Relaxed surfaces of ZnIn2O4 (Fd-3m)

Miller indices refer to the conventional cell with roughly a = 8.9 Å. A slab's termination, or an adsorbate's site, needn't be the most stable one. Unless it was free, the lattice is the bulk crystal's, which may come from another functional.

A (100) slab (24 In, 48 O and 12 Zn atoms), relaxed in r2SCAN:
84
Lattice="8.9254 0 0 0 8.9254 0 0 0 27.728" pbc="T T F"
Zn 1.116 7.81 8.051
O 2.109 2.251 8.222
O 0.123 4.443 8.222
O 6.674 6.816 8.222
O 4.482 8.803 8.222
O 8.8 0.125 8.273
O 6.896 2.029 8.348
O 4.26 4.665 8.348
O 2.356 6.569 8.273
In 0.026 2.345 8.358
In 2.205 4.349 8.358
In 4.576 6.721 8.358
In 6.58 8.899 8.358
Zn 3.356 1.125 9.289
Zn 7.801 5.569 9.289
O 6.739 0.049 10.531
In 6.68 2.244 10.475
O 8.875 2.186 10.531
O 4.509 2.277 10.536
In 4.476 4.45 10.475
O 6.648 4.417 10.536
O 2.282 4.508 10.531
O 4.418 6.645 10.531
O 0.095 6.788 10.511
O 2.137 8.831 10.511
In 8.879 0.046 10.6
In 2.278 6.648 10.6
Zn 1.116 3.347 11.676
Zn 5.578 7.81 11.678
In 2.238 0.006 12.739
In 4.461 2.23 12.725
O 6.632 2.288 12.677
O 4.524 4.406 12.677
In 6.696 4.464 12.725
In 8.919 6.688 12.739
O 2.174 6.757 12.741
O 0.058 8.862 12.741
O 4.4 0.055 12.815
O 2.29 2.165 12.804
O 8.867 4.529 12.804
O 6.757 6.639 12.815
Zn 7.773 1.116 13.864
Zn 3.383 5.578 13.864
O 2.29 0.067 14.924
O 4.4 2.176 14.913
O 6.757 4.518 14.913
O 8.867 6.627 14.924
In 4.461 0.002 15.003
In 2.238 2.226 14.989
O 0.058 2.294 14.987
O 2.174 4.4 14.987
In 8.919 4.468 14.989
In 6.696 6.692 15.003
O 4.524 6.75 15.051
O 6.632 8.869 15.051
Zn 5.578 3.347 16.05
Zn 1.116 7.81 16.052
In 8.879 2.185 17.128
In 2.278 4.509 17.128
O 8.875 0.045 17.197
O 6.739 2.182 17.197
O 2.137 2.326 17.217
O 0.095 4.368 17.217
O 4.418 4.512 17.197
O 2.282 6.649 17.197
O 6.648 6.74 17.192
O 4.509 8.879 17.192
In 4.476 6.707 17.253
In 6.68 8.912 17.253
Zn 3.356 1.107 18.439
Zn 7.801 5.587 18.439
O 6.896 0.203 19.38
In 6.58 2.258 19.37
In 4.576 4.436 19.37
O 4.26 6.491 19.38
In 2.205 6.808 19.37
In 0.026 8.812 19.37
O 8.8 2.106 19.455
O 4.482 2.354 19.506
O 6.674 4.34 19.506
O 2.356 4.588 19.455
O 0.123 6.714 19.506
O 2.109 8.906 19.506
Zn 1.116 3.347 19.677

A (100) slab (12 In, 24 O and 6 Zn atoms), relaxed in r2SCAN with the first 14 atoms held:
42
Lattice="6.3112 0 0 0 6.3112 0 0 0 26.6657" pbc="T T F"
Zn 4.733 3.156 11.633
O 0.075 0 12.695
O 3.08 0 12.695
In 1.578 1.578 12.748
In 1.578 4.733 12.748
O 0.075 3.156 12.802
O 3.08 3.156 12.802
Zn 4.733 0 13.864
O 1.578 1.653 14.926
O 1.578 4.658 14.926
O 4.733 1.653 15.033
In 0 3.156 14.98
In 3.156 3.156 14.98
O 4.733 4.658 15.033
Zn 1.578 0 8.017
O 3.228 3.156 8.138
O 6.238 3.156 8.138
O 3.374 0 8.176
O 6.093 0 8.176
In 4.733 1.697 8.283
In 4.733 4.614 8.283
Zn 1.578 3.156 9.284
O 1.578 1.445 10.415
O 4.733 1.503 10.426
O 4.733 4.808 10.426
O 1.578 4.866 10.415
In 3.198 0 10.587
In 6.268 0 10.587
Zn 1.578 0 16.171
O 3.229 3.156 17.138
O 6.238 3.156 17.138
O 3.24 0 17.182
O 6.227 0 17.182
In 4.733 1.586 17.268
In 4.733 4.725 17.268
Zn 1.578 3.156 18.463
In 0.06 0 19.392
In 3.096 0 19.392
O 4.733 1.349 19.39
O 4.733 4.962 19.39
O 1.578 1.45 19.456
O 1.578 4.861 19.456

A (311) slab (16 In, 32 O and 8 Zn atoms), relaxed in r2SCAN with the first 22 atoms held:
56
Lattice="6.3112 0 0 -3.1556 10.4659 0 0 0 25.1044" pbc="T T F"
In 1.578 2.379 10.582
In 0 7.612 10.582
In 3.156 7.612 10.582
Zn 4.733 0.476 10.919
O -1.578 8.993 11.174
O 0.075 3.783 11.303
O 3.08 3.783 11.303
O 1.578 8.948 11.271
In 1.578 5.233 11.928
O 1.578 1.518 12.584
O 0.075 6.683 12.552
O 3.08 6.683 12.552
O 4.733 1.473 12.681
Zn -1.578 9.99 12.937
In 0 2.854 13.273
In 3.156 2.854 13.273
In 1.578 8.087 13.273
Zn -1.578 6.184 13.61
O 1.578 4.236 13.866
O 4.733 4.19 13.962
O 0.075 9.492 13.994
O 3.08 9.492 13.994
O 3.201 5.872 7.048
O 4.718 0.632 7.249
O 1.554 0.763 7.411
In 3.214 1.936 7.931
In -0.072 1.958 7.946
In -1.768 7.068 7.85
Zn 1.501 9.361 7.973
Zn 2.19 5.138 8.439
O -0.199 8.426 8.433
O 1.614 3.311 8.543
O 4.729 3.3 8.466
O 3.182 8.597 8.594
In -1.611 10.029 9.218
O -1.572 6.269 9.825
O 3.085 0.936 9.867
O 0.059 0.992 9.887
O 1.602 6.245 9.961
Zn 4.759 4.219 10.259
In 4.695 0.418 14.675
O -0.127 1.927 15.228
O 3.265 1.975 15.268
O -1.55 7.166 15.324
O 1.65 7.208 15.336
Zn 1.565 1.187 15.832
Zn 1.644 5.231 15.76
In 3.287 8.595 15.93
In 4.76 3.397 15.981
In 0.052 8.551 16.286
O 1.685 9.824 16.489
O -1.537 9.941 16.486
O -0.001 4.607 16.644
O 3.339 4.746 16.746
In -1.426 6.036 17.209
O -0.584 7.604 18.017

A (310) slab (32 In, 64 O and 16 Zn atoms), relaxed in r2SCAN with the first 42 atoms held:
112
Lattice="8.9254 0 0 0 14.1122 0 0 0 25.0255" pbc="T T F"
O 2.285 2.89 10.732
O 2.178 9.946 10.732
In 4.463 2.822 10.766
O 6.641 2.755 10.799
O 6.747 9.811 10.799
In 0 9.879 10.766
O 4.409 4.906 11.404
O 0.053 11.962 11.404
Zn 1.116 1.411 11.471
In 2.231 4.939 11.471
O 0.053 4.973 11.539
Zn 3.347 8.467 11.471
In 2.231 11.995 11.471
O 4.409 12.029 11.539
O 6.641 0.068 12.143
O 6.747 7.124 12.143
In 4.463 0 12.177
O 2.178 6.989 12.211
In 0 7.056 12.177
O 2.285 14.045 12.211
O 4.516 2.083 12.815
O 8.872 9.139 12.815
In 6.694 2.117 12.882
O 8.872 2.151 12.95
Zn 5.578 5.645 12.882
O 4.516 9.207 12.95
In 6.694 9.173 12.882
Zn 7.81 12.701 12.882
In 0 4.234 13.588
O 6.747 4.166 13.622
O 2.178 4.301 13.554
O 6.641 11.222 13.622
In 4.463 11.29 13.588
O 2.285 11.357 13.554
O 0.053 6.317 14.226
O 4.409 13.373 14.226
Zn 3.347 2.822 14.294
In 2.231 6.351 14.294
Zn 1.116 9.879 14.294
In 2.231 13.407 14.294
O 4.409 6.384 14.361
O 0.053 13.44 14.361
O 4.487 0.083 7.15
O 8.901 7.139 7.15
O 4.941 6.445 7.28
O 8.447 13.501 7.28
In 7.014 6.438 7.407
In 6.374 13.494 7.407
Zn 4.859 1.883 7.839
Zn 8.529 8.939 7.839
O 2.052 1.507 7.871
O 2.411 8.563 7.871
In 8.883 1.423 7.964
In 4.505 8.48 7.964
O 6.743 1.421 8.056
O 6.645 8.477 8.056
O 8.903 3.49 8.496
O 4.485 10.546 8.496
Zn 3.126 0.008 8.634
O 4.228 3.49 8.619
Zn 1.336 7.064 8.634
O 0.235 10.546 8.619
In 2.045 3.455 8.686
In 2.417 10.511 8.686
O 2.336 5.518 9.266
In 4.522 5.582 9.263
O 6.712 5.649 9.344
O 2.127 12.574 9.266
In 8.867 12.638 9.263
O 6.676 12.705 9.344
O 8.902 0.606 9.972
O 4.529 0.779 10.038
O 4.486 7.662 9.972
O 8.859 7.835 10.038
In 6.762 0.691 10.147
Zn 7.867 4.162 10.086
In 6.626 7.747 10.147
Zn 5.521 11.218 10.086
O 2.185 1.344 14.987
O 6.756 1.58 14.996
O 2.278 8.4 14.987
O 6.632 8.636 14.996
In 8.902 1.376 15.059
In 4.486 8.432 15.059
O 0.028 3.466 15.636
O 4.435 10.522 15.636
Zn 5.586 0.034 15.737
O 4.464 3.577 15.73
Zn 7.802 7.09 15.737
O 8.924 10.633 15.73
In 6.783 3.618 15.913
In 6.605 10.675 15.913
O 6.639 5.674 16.2
O 6.749 12.73 16.2
O 2.358 5.612 16.396
In 4.598 5.627 16.364
O 2.104 12.668 16.396
In 8.791 12.683 16.364
Zn 1.556 3.901 16.746
Zn 2.906 10.957 16.746
O 0.237 0.527 17.02
O 4.226 7.583 17.02
In 2.294 0.652 17.098
In 2.168 7.708 17.098
O 4.353 0.582 17.152
O 0.11 7.638 17.152
In 4.511 2.571 17.686
In 8.877 9.627 17.686
O 2.449 2.657 17.87
O 6.291 3.35 17.922
O 2.013 9.713 17.87
O 7.097 10.406 17.922

A (210) slab (24 In, 48 O and 12 Zn atoms), relaxed in r2SCAN with the first 34 atoms held:
84
Lattice="8.9254 0 0 -4.4627 9.9789 0 0 0 26.4101" pbc="T T F"
O 0.053 8.957 11.114
O 2.178 3.92 11.209
In 0 3.992 11.185
O 6.747 4.063 11.162
In 2.231 8.981 11.185
O 4.409 9.005 11.257
Zn 5.578 2.495 11.684
O -0.053 5.963 12.112
O 6.747 0.926 12.207
In 0 0.998 12.183
O 2.178 1.07 12.159
In -2.231 5.987 12.183
O 4.516 6.011 12.255
Zn -1.116 9.48 12.682
O 0.053 2.97 13.11
In 2.231 2.994 13.181
O -2.285 7.911 13.205
In 4.463 7.983 13.181
O 2.285 8.055 13.157
O 4.409 3.018 13.253
Zn 1.116 6.486 13.68
O 4.409 9.955 14.107
In 6.694 0 14.179
O 2.285 4.918 14.203
In 4.463 4.989 14.179
O 6.641 5.061 14.155
O 4.516 0.024 14.251
Zn -1.116 3.493 14.678
O 4.516 6.961 15.105
O 6.641 1.924 15.201
In 4.463 1.996 15.177
O 2.285 2.067 15.153
In -2.231 6.985 15.177
O -0.053 7.009 15.249
O 6.357 5.6 7.006
O 2.51 6.172 7.152
In 4.569 6.321 7.347
Zn 1.617 4.796 8.123
O 2.473 3.085 8.231
In 2.297 8.015 8.215
O 4.359 8.204 8.156
O 6.506 2.989 8.257
O 0.231 8.08 8.307
In 4.496 3.194 8.462
In -2.112 5.031 8.944
O 2.273 0.067 9.208
Zn 7.433 1.649 9.176
O 0.035 5.011 9.234
O 4.536 5.127 9.219
In -0.146 9.902 9.239
O 2.067 9.962 9.209
Zn -3.323 8.524 9.661
O 4.397 1.907 10.133
In 2.18 1.956 10.08
O -2.137 6.882 10.152
In 0.012 6.999 10.181
O 2.191 7.051 10.192
O 0.026 2.034 10.263
Zn 3.344 5.52 10.76
Zn 1.074 0.549 15.698
O 4.361 3.926 16.123
In 2.133 4.019 16.105
O -2.266 8.943 16.164
O 2.127 9.084 16.228
O 0.002 4.079 16.251
In -0.071 8.991 16.254
Zn 3.372 7.529 16.698
O -2.205 5.98 17.146
O 4.676 1.023 17.177
In 6.874 1.026 17.154
O 2.173 5.974 17.152
O 0.015 1.05 17.282
In -0.025 6.044 17.315
Zn 5.747 4.411 17.669
O 2.159 3.001 18.044
In 0.015 2.989 18.142
In -2.625 7.925 18.054
O -0.536 7.978 18.105
Zn 4.008 2.439 18.24
O 6.852 2.843 18.223
O 4.365 7.704 18.339
In 2.555 4.956 18.965
O 4.408 4.132 19.126
O 0.47 4.887 19.108

A (100) slab (24 In, 48 O and 12 Zn atoms), relaxed in r2SCAN:
84
Lattice="6.3112 0 0 0 12.6224 0 0 0 27.8348" pbc="T T F"
O 0 3.285 7.213
O 0 6.163 7.205
O 3.156 3.339 7.333
In 1.547 4.724 7.28
In 4.764 4.724 7.28
O 3.156 6.109 7.323
Zn 0 2.048 8.635
Zn 0 7.41 8.618
In 3.156 3.168 9.446
In 3.156 6.296 9.433
O 1.683 11.046 9.369
O 4.628 11.046 9.369
O 1.682 1.536 9.501
O 4.629 1.536 9.501
O 1.621 4.731 9.504
O 4.69 4.731 9.504
O 1.682 7.929 9.481
O 4.629 7.929 9.481
In 3.156 9.559 9.476
In 3.156 12.531 9.49
Zn 0 11.043 10.451
Zn 0 4.734 10.648
O 3.156 3.055 11.637
O 3.156 6.412 11.621
O 3.156 9.399 11.642
O 0 0.071 11.731
O 3.156 0.066 11.658
In 1.588 1.554 11.71
In 4.723 1.554 11.71
O 0 3.038 11.739
O 0 6.428 11.733
In 1.586 7.913 11.69
In 4.725 7.913 11.69
O 0 9.398 11.725
Zn 3.156 4.74 12.767
Zn 3.156 11.038 12.815
O 1.498 1.571 13.892
O 4.813 1.571 13.892
In 0 3.156 13.917
O 1.498 4.74 13.942
O 4.813 4.74 13.942
In 0 6.327 13.922
O 1.504 7.896 13.863
O 4.807 7.896 13.863
In 0 9.467 13.917
In 0 12.607 13.913
O 1.504 11.038 13.971
O 4.807 11.038 13.971
Zn 3.156 7.896 15.02
Zn 3.156 1.572 15.068
O 0 3.274 16.095
In 1.588 4.758 16.125
In 4.723 4.758 16.125
O 0 6.241 16.103
O 0 9.536 16.11
In 1.586 11.02 16.145
In 4.725 11.02 16.145
O 0 12.505 16.101
O 3.156 3.256 16.198
O 3.156 6.245 16.177
O 3.156 9.534 16.193
O 3.156 12.521 16.214
Zn 0 1.577 17.187
Zn 0 7.891 17.384
O 1.621 1.58 18.331
O 4.69 1.58 18.331
O 1.682 4.775 18.334
O 4.629 4.775 18.334
In 3.156 6.402 18.345
In 3.156 0.015 18.402
In 3.156 3.144 18.389
In 3.156 9.375 18.359
O 1.682 11.004 18.353
O 4.629 11.004 18.353
O 1.683 7.888 18.466
O 4.628 7.888 18.466
Zn 0 4.263 19.2
Zn 0 11.524 19.217
O 3.156 0.202 20.512
O 3.156 2.972 20.502
O 0 0.148 20.63
In 1.547 1.587 20.555
In 4.764 1.587 20.555
O 0 3.026 20.622
